Relaxed surfaces of OsPt2 (Immm)

Miller indices refer to the conventional cell with roughly a = 2.7 Å, b = 8.3 Å, c = 3.9 Å. A slab's termination, or an adsorbate's site, needn't be the most stable one. Unless it was free, the lattice is the bulk crystal's, which may come from another functional.

A (101) slab (7 Os and 14 Pt atoms), relaxed in r2SCAN:
21
Lattice="4.7569 0 0 -2.3568 4.132 0 0 0 27.9168" pbc="T T F"
Pt 2.307 1.256 7.121
Pt -0.052 2.627 7.121
Os 2.378 4.095 7.297
Os 0.728 1.254 9.302
Pt 3.091 2.652 9.477
Pt 0.773 3.999 9.477
Pt 1.571 0.051 11.681
Pt -0.734 1.39 11.681
Os 1.626 2.799 11.755
Os 0.015 0.026 13.958
Pt 2.384 1.413 13.958
Pt 0.047 2.771 13.958
Pt 3.216 0.001 16.236
Os 0.805 1.385 16.162
Pt -1.593 2.794 16.236
Pt 1.658 0.185 18.439
Pt -0.66 1.532 18.439
Os 1.702 2.931 18.615
Os 0.052 0.089 20.62
Pt 2.482 1.557 20.796
Pt 0.123 2.928 20.796

A (031) slab (7 Os and 14 Pt atoms), relaxed in r2SCAN:
21
Lattice="2.7675 0 0 1.3838 7.1458 0 0 0 27.8777" pbc="T T F"
Pt 2.769 1.67 7.207
Pt 2.77 6.294 7.221
Os 1.386 3.966 7.32
Os 2.768 0.017 9.403
Pt 1.384 2.377 9.505
Pt 2.769 4.811 9.474
Pt 1.385 0.804 11.658
Os 2.768 3.184 11.695
Pt 1.384 5.552 11.741
Pt 2.767 1.594 13.948
Pt 1.384 4.002 13.929
Os 2.768 6.371 13.939
Pt 2.767 0.043 16.137
Os 1.383 2.412 16.182
Pt 2.766 4.792 16.22
Pt 1.383 0.785 18.404
Pt 2.767 3.219 18.373
Os 1.383 5.578 18.474
Os 2.766 1.63 20.558
Pt 1.383 3.926 20.671
Pt 2.765 6.447 20.657

A (010) slab (4 Os and 8 Pt atoms), relaxed in r2SCAN:
12
Lattice="2.7675 0 0 0 3.8955 0 0 0 29.4088" pbc="T T F"
Pt 0 0 7.278
Os 1.384 1.948 8.477
Pt 0 0 9.936
Pt 1.384 1.948 11.322
Os 0 0 12.64
Pt 1.384 1.948 14.001
Pt 0 0 15.408
Os 1.384 1.948 16.768
Pt 0 0 18.086
Pt 1.384 1.948 19.473
Os 0 0 20.932
Pt 1.384 1.948 22.13

A (051) slab (10 Os and 20 Pt atoms), relaxed in r2SCAN:
30
Lattice="2.7675 0 0 1.3838 10.5718 0 0 0 28.9824" pbc="T T F"
Pt 2.767 2.055 7.284
Os 2.768 10.396 7.818
Pt 1.384 8.135 8.156
Pt 2.768 5.702 8.663
Os 1.384 3.45 9.116
Pt 2.768 1.093 9.758
Pt 2.768 9.283 10.27
Os 1.384 6.958 10.647
Pt 2.768 4.666 11.173
Pt 1.384 2.339 11.764
Os 1.384 10.564 12.221
Pt 2.768 8.222 12.706
Pt 1.384 5.898 13.248
Os 2.768 3.603 13.731
Pt 1.384 1.272 14.218
Pt 1.384 9.494 14.764
Os 2.768 7.162 15.251
Pt 1.384 4.868 15.735
Pt 2.768 2.543 16.276
Os 1.384 0.202 16.761
Pt 1.384 8.427 17.218
Pt 2.767 6.099 17.81
Os 1.384 3.808 18.335
Pt 2.767 1.482 18.713
Pt 2.767 9.673 19.225
Os 1.384 7.316 19.866
Pt 2.768 5.064 20.319
Pt 1.384 2.631 20.826
Os 2.768 0.37 21.165
Pt 2.768 8.711 21.698
